Relaxed point defects in ZnP2 (P21/c)

Each is one defect in a periodic cell, named by the atoms that it adds and removes. Nearby atoms may have rearranged, and its site needn't be the most stable one. Unless it was free, the lattice is the bulk crystal's, which may come from another functional.

P in place of one Zn atom (P65Zn31, charge -3), loosely relaxed in r2SCAN:
96
Lattice="1.6045 7.1817 -7.3627 1.6045 -7.1817 -7.3627 -16.1192 0 -7.3651" pbc="T T T"
Zn -12.84 -1.805 -19.153
P -12.858 1.851 -19.18
P -11.52 0.15 -18.849
P -6.884 -0.016 -18.016
P -10.72 0.557 -16.822
Zn -10.599 2.97 -16.734
P -1.85 0.368 -16.598
P -8.654 -3 -16.404
Zn -8.635 -0.551 -16.431
Zn -5.07 1.752 -15.761
P -13.661 -5.41 -15.499
Zn -13.638 -1.758 -15.506
P -13.664 1.765 -15.503
Zn -13.654 5.427 -15.49
P -4.577 -1.821 -15.408
P -12.241 0.129 -15.261
P -12.339 -3.696 -15.168
P -3.487 0.042 -15.179
P -12.36 3.486 -15.167
P -7.928 -3.401 -14.343
P -7.827 3.766 -14.303
P -7.866 -0.035 -14.215
P 0.978 -0.125 -14.144
P -6.776 1.857 -14.11
Zn -6.251 -1.761 -13.736
P -2.705 3.118 -13.167
Zn -11.358 -6.428 -13.058
P -11.543 -4.029 -13.126
Zn -11.388 0.747 -13.079
P -11.55 3.142 -13.135
Zn -2.624 0.687 -13.044
Zn -0.822 -2.92 -12.651
P -9.402 -0.379 -12.656
Zn -9.506 4.321 -12.715
P -9.375 6.777 -12.652
Zn -9.516 -2.844 -12.636
P -0.597 -0.506 -12.632
Zn -5.95 1.881 -11.938
Zn -14.452 -1.799 -11.827
P -14.473 1.843 -11.83
P -4.513 -4.11 -11.674
P -5.109 -1.85 -11.701
P -5.184 5.269 -11.702
P -13.072 -3.673 -11.569
P -4.212 3.36 -11.561
P -13.078 3.496 -11.574
P -13.133 0.15 -11.492
P -4.346 0.236 -11.485
P -7.311 -5.333 -10.669
P -8.618 -0.076 -10.615
P 0.186 -0.133 -10.593
P -8.737 -3.544 -10.49
P 0.127 -3.495 -10.51
P -8.712 3.715 -10.549
P 0.142 3.691 -10.511
Zn -7.018 -1.899 -10.342
P 1.52 -1.833 -10.26
P -7.62 1.842 -10.328
Zn 1.521 1.802 -10.269
Zn -7.006 5.354 -10.227
Zn -3.495 -4.366 -9.512
P -12.346 0.533 -9.455
P -3.534 0.481 -9.453
Zn -12.198 2.939 -9.401
Zn -3.4 2.891 -9.36
P -1.442 -3.134 -8.992
Zn -1.582 -0.725 -9.039
Zn -10.32 -0.609 -8.999
P -10.271 -3.006 -8.943
P -1.374 4.074 -8.941
Zn -1.46 6.461 -8.932
Zn -6.729 1.754 -8.152
P -6.169 -1.795 -8.115
P -13.854 0.131 -7.88
P -5.056 0.055 -7.91
P -5.107 -3.68 -7.834
P -5.106 3.482 -7.785
P -0.613 -3.482 -6.942
P -0.645 -0.131 -6.861
P -9.495 0.031 -6.87
P -0.613 3.698 -6.891
Zn 0.726 -5.397 -6.578
P 0.738 -1.786 -6.604
Zn 0.716 1.761 -6.594
P -8.455 1.935 -6.581
Zn -7.803 -1.596 -6.46
P 0.743 5.391 -6.549
Zn -4.154 0.664 -5.798
P -4.4 3.046 -5.722
Zn -2.344 -2.902 -5.335
P -2.157 -0.506 -5.299
P -7.036 1.017 -4.752
P -5.494 -0.204 -3.96
P -1.396 -0.13 -3.241
P -0.065 -1.829 -2.902
Zn -0.08 1.809 -2.903

P in place of one Zn atom (P65Zn31, charge +2, atomic moments summing to 0.5 μB), relaxed in r2SCAN:
96
Lattice="1.6045 7.1817 -7.3627 1.6045 -7.1817 -7.3627 -16.1192 0 -7.3651" pbc="T T T"
Zn -12.834 -1.8 -19.2
P -12.953 1.801 -19.206
P -11.542 0.166 -18.854
P -7.015 -0.079 -17.959
P -10.744 0.53 -16.82
Zn -10.612 2.923 -16.673
Zn -8.716 -0.644 -16.375
P -8.596 -3.107 -16.315
Zn -5.052 1.74 -15.568
P -13.662 -5.425 -15.503
Zn -13.605 -1.762 -15.517
P -13.658 1.753 -15.489
Zn -13.572 5.423 -15.504
P -4.505 -1.794 -15.449
P -3.399 0.062 -15.26
P -12.358 -3.704 -15.185
P -12.245 0.124 -15.238
P -12.343 3.468 -15.135
P -7.84 -3.468 -14.27
P -7.838 3.706 -14.29
P 0.943 -0.155 -14.221
P -7.873 -0.046 -14.21
P -6.786 1.816 -14.012
Zn -6.239 -1.73 -13.89
P -11.618 -3.957 -13.131
Zn -11.316 0.748 -13.102
Zn -2.59 0.661 -13.083
P -11.531 3.129 -13.112
P -2.727 3.122 -13.144
Zn -11.403 -6.401 -13.033
Zn -9.531 -2.866 -12.674
Zn -0.705 -2.909 -12.706
P -0.573 -0.516 -12.653
Zn -9.525 4.321 -12.688
P -9.375 -0.423 -12.637
P -9.41 6.792 -12.633
Zn -5.854 -5.32 -11.888
P -14.615 -1.906 -11.917
Zn -5.857 1.854 -11.877
P -5.306 -1.795 -11.761
P -14.416 1.827 -11.79
P -5.31 5.384 -11.767
P -13.223 -3.675 -11.586
P -4.206 -3.653 -11.578
P -4.216 3.523 -11.568
P -4.274 0.098 -11.475
P -13.051 3.508 -11.549
P -12.97 0.223 -11.402
P 0.206 -0.155 -10.611
P -8.604 -0.08 -10.598
P 0.12 3.614 -10.558
P -8.7 -3.514 -10.526
P 0.153 -3.515 -10.527
P -8.695 3.681 -10.522
P -7.587 -5.367 -10.333
P 1.542 -1.848 -10.266
P -7.588 1.822 -10.323
Zn -7.044 -1.845 -10.215
Zn 1.504 1.758 -10.232
Zn -7.043 5.344 -10.217
P -3.485 -6.751 -9.468
Zn -3.398 -4.297 -9.42
P -3.492 0.437 -9.431
P -12.27 0.56 -9.364
Zn -3.383 2.895 -9.41
Zn -12.185 2.959 -9.367
P -10.216 -3.114 -8.971
P -1.381 -3.131 -8.986
Zn -10.285 -0.658 -8.995
Zn -1.51 -0.732 -9.024
P -1.349 4.051 -8.964
Zn -1.501 6.448 -9.036
Zn -6.661 1.751 -8.192
P -6.122 -1.795 -8.08
P -13.84 0.144 -7.858
P -5.022 0.065 -7.885
P -5.086 -3.692 -7.822
P -5.074 3.492 -7.818
P -0.663 -3.576 -6.946
P -0.562 3.67 -6.928
P -0.629 -0.154 -6.797
P -9.487 -0.046 -6.828
Zn 0.702 -5.472 -6.63
P 0.696 -1.889 -6.618
Zn 0.765 1.735 -6.551
P -8.401 1.82 -6.647
P 0.76 5.392 -6.627
Zn -7.856 -1.734 -6.526
P -4.297 3.142 -5.778
Zn -4.199 0.688 -5.726
Zn -2.37 -2.924 -5.354
P -2.185 -0.535 -5.289
P -5.886 0.1 -4.137
P -1.336 -0.156 -3.291
P -0.055 -1.914 -2.944
Zn -0.053 1.807 -2.909

P in place of one Zn atom (P65Zn31, charge -2, atomic moments summing to 0.5 μB), loosely relaxed in r2SCAN:
96
Lattice="1.6045 7.1817 -7.3627 1.6045 -7.1817 -7.3627 -16.1192 0 -7.3651" pbc="T T T"
Zn -12.843 -1.813 -19.153
P -12.858 1.85 -19.185
P -11.53 0.141 -18.853
P -6.938 -0.051 -18.012
P -10.737 0.537 -16.825
Zn -10.585 2.938 -16.757
P -8.655 -3.007 -16.419
Zn -8.676 -0.566 -16.422
Zn -5.048 1.743 -15.684
P -13.658 -5.414 -15.506
Zn -13.64 -1.769 -15.508
P -13.658 1.768 -15.51
Zn -13.656 5.416 -15.489
P -4.56 -1.811 -15.419
P -12.251 0.121 -15.259
P -12.333 -3.706 -15.17
P -3.452 0.041 -15.189
P -12.339 3.481 -15.178
P -7.904 -3.398 -14.37
P -7.808 3.749 -14.317
P -7.871 -0.042 -14.22
P 0.977 -0.128 -14.143
P -6.779 1.839 -14.084
Zn -6.235 -1.741 -13.76
P -2.703 3.133 -13.157
Zn -11.384 -6.451 -13.069
P -11.535 -4.048 -13.131
Zn -11.395 0.734 -13.079
P -11.543 3.128 -13.142
Zn -2.608 0.702 -13.039
Zn -0.827 -2.923 -12.653
Zn -9.515 -2.848 -12.7
P -9.4 -0.382 -12.655
Zn -9.506 4.299 -12.73
P -9.391 6.761 -12.666
P -0.6 -0.506 -12.633
Zn -5.947 1.892 -11.918
Zn -14.455 -1.805 -11.826
P -14.469 1.838 -11.833
P -5.1 -1.801 -11.718
P -5.192 5.299 -11.718
P -4.53 -4.014 -11.642
P -13.066 -3.677 -11.577
P -4.215 3.382 -11.556
P -13.072 3.49 -11.579
P -13.135 0.139 -11.494
P -4.326 0.276 -11.472
P -7.394 -5.37 -10.557
P -8.659 -3.514 -10.56
P -8.608 -0.081 -10.617
P 0.187 -0.133 -10.596
P -8.707 3.709 -10.557
P 0.123 -3.495 -10.513
P 0.139 3.689 -10.51
Zn -6.967 -1.848 -10.333
P 1.517 -1.835 -10.261
P -7.619 1.838 -10.314
Zn 1.521 1.803 -10.273
Zn -7.005 5.347 -10.231
Zn -3.476 -4.337 -9.499
P -12.339 0.514 -9.458
P -3.535 0.494 -9.43
Zn -12.199 2.926 -9.407
Zn -3.398 2.902 -9.353
P -3.438 -6.793 -9.269
P -10.205 -3.084 -8.986
P -1.436 -3.118 -8.991
Zn -10.314 -0.65 -9.028
Zn -1.576 -0.71 -9.033
P -1.376 4.075 -8.939
Zn -1.457 6.459 -8.933
P -6.154 -1.789 -8.111
Zn -6.736 1.762 -8.136
P -13.859 0.12 -7.89
P -5.057 0.067 -7.884
P -5.099 -3.678 -7.824
P -5.111 3.483 -7.778
P -0.612 -3.483 -6.946
P -0.641 -0.129 -6.86
P -9.502 0.003 -6.875
P -0.621 3.695 -6.89
Zn 0.727 -5.4 -6.585
P 0.738 -1.788 -6.604
Zn 0.721 1.766 -6.598
P -8.483 1.917 -6.576
Zn -7.81 -1.627 -6.481
P 0.74 5.385 -6.549
Zn -4.125 0.667 -5.768
P -4.425 3.051 -5.706
Zn -2.331 -2.905 -5.334
P -2.145 -0.511 -5.294
P -7.17 1.11 -4.653
P -5.562 -0.132 -3.977
P -1.393 -0.13 -3.236
P -0.066 -1.834 -2.899
Zn -0.08 1.812 -2.908
